Relaxed structures: P-3m1 ZrTe2(0001) on P21/m V2O5(001)

3 cells of ZrTe2(0001) on 2 of V2O5(001), with [01-10] along [010]; the film is strained by +4.4% and +2.8% in the plane and −3.4% along its normal. The learned potential PET-MAD placed the film on the substrate, for up to three pairs of terminations. DFT then relaxed up to 6 Å on each side of the interface, with the rest of the substrate held and the rest of the film rigid, and the same atoms of each slab alone.

The interface (60 O, 12 Te, 24 V and 6 Zr atoms), relaxed in r2SCAN+rVV10:
102
Lattice="-7.0981 0 0 -3.549 -6.2482 0 0 0 48" pbc="T T F"
O -7.982 -4.368 7.388
O -4.433 -4.368 7.388
O -4.438 -0.365 8.769
O -0.889 -0.365 8.769
V -7.984 -4.764 8.892
V -4.435 -4.764 8.892
O -9.762 -4.739 9.504
O -6.213 -4.739 9.504
O -7.988 -2.866 9.634
O -4.439 -2.866 9.634
V -4.439 -1.341 10.19
V -0.89 -1.341 10.19
O -6.213 -1.039 10.651
O -2.664 -1.039 10.651
O -7.989 -5.428 11.132
O -4.439 -5.428 11.132
V -9.764 -5.114 11.578
V -6.215 -5.114 11.578
O -6.213 -3.585 12.107
O -2.664 -3.585 12.107
O -7.988 -1.719 12.279
O -4.439 -1.719 12.279
V -6.214 -1.681 12.883
V -2.665 -1.681 12.883
O -9.76 -6.097 13.009
O -6.211 -6.097 13.009
O -7.985 -4.295 14.38
O -4.436 -4.295 14.38
O -6.211 -2.102 14.39
O -2.662 -2.102 14.39
O -4.436 -0.3 15.761
O -0.887 -0.3 15.761
V -7.985 -4.694 15.905
V -4.436 -4.694 15.905
O -9.76 -4.689 16.505
O -6.211 -4.689 16.505
O -7.985 -2.823 16.659
O -4.436 -2.823 16.659
V -4.436 -1.274 17.19
V -0.887 -1.274 17.19
O -6.211 -0.961 17.661
O -2.662 -0.961 17.661
O -7.985 -5.398 18.105
O -4.436 -5.398 18.105
V -9.76 -5.086 18.576
V -6.211 -5.086 18.576
O -6.211 -3.537 19.107
O -2.662 -3.537 19.107
O -7.985 -1.671 19.261
O -4.436 -1.671 19.261
V -6.211 -1.665 19.861
V -2.662 -1.665 19.861
O -9.76 -6.059 20.005
O -6.211 -6.059 20.005
O -7.985 -4.258 21.376
O -4.436 -4.258 21.376
O -6.211 -2.064 21.386
O -2.662 -2.064 21.386
O -4.438 -0.238 22.762
O -0.888 -0.244 22.763
V -7.986 -4.631 22.89
V -4.437 -4.634 22.889
O -6.211 -4.628 23.495
O -2.664 -4.627 23.496
O -4.437 -2.757 23.64
O -7.987 -2.755 23.651
V -4.437 -1.219 24.173
V -0.889 -1.215 24.178
O -6.214 -0.907 24.659
O -2.66 -0.905 24.658
O -7.987 -5.322 25.111
O -4.437 -5.329 25.116
V -9.76 -5.013 25.564
V -6.213 -5.014 25.563
O -6.21 -3.482 26.11
O -2.664 -3.482 26.115
O -4.437 -1.598 26.226
O -7.987 -1.604 26.285
V -6.202 -1.579 26.838
V -2.673 -1.578 26.844
O -9.753 -5.985 27.007
O -6.22 -5.984 27.008
O -6.118 -2.014 28.348
O -2.755 -2.007 28.357
Te -4.412 -4.255 30.704
Te -4.413 -0.097 30.714
Te -7.964 -2.182 30.789
Zr -9.139 -4.269 32.418
Zr -5.571 -2.178 32.427
Zr -2.037 -0.086 32.414
Te -6.758 -4.26 34.139
Te -3.209 -2.173 34.143
Te -6.76 -0.091 34.141
Te -4.379 -4.254 37.301
Te -7.928 -2.171 37.301
Te -4.379 -0.088 37.301
Zr -9.107 -4.266 38.993
Zr -5.558 -2.183 38.993
Zr -2.009 -0.1 38.993
Te -6.728 -4.256 40.688
Te -3.179 -2.174 40.688
Te -6.728 -0.091 40.688

The strained slab of P-3m1 ZrTe2(0001) alone (12 Te and 6 Zr atoms), relaxed in r2SCAN+rVV10:
18
Lattice="-7.0981 0 0 -3.549 -6.2482 0 0 0 23.04" pbc="T T F"
Te -4.415 -4.254 6.51
Te -7.965 -2.172 6.508
Te -4.415 -0.089 6.509
Zr -9.137 -4.254 8.214
Zr -5.589 -2.171 8.213
Zr -2.039 -0.089 8.213
Te -6.762 -4.253 9.916
Te -3.215 -2.171 9.915
Te -6.763 -0.087 9.916
Te -4.363 -4.244 13.1
Te -7.912 -2.161 13.1
Te -4.363 -0.079 13.1
Zr -9.09 -4.256 14.792
Zr -5.541 -2.173 14.792
Zr -1.992 -0.091 14.792
Te -6.712 -4.247 16.487
Te -3.162 -2.164 16.487
Te -6.712 -0.081 16.487
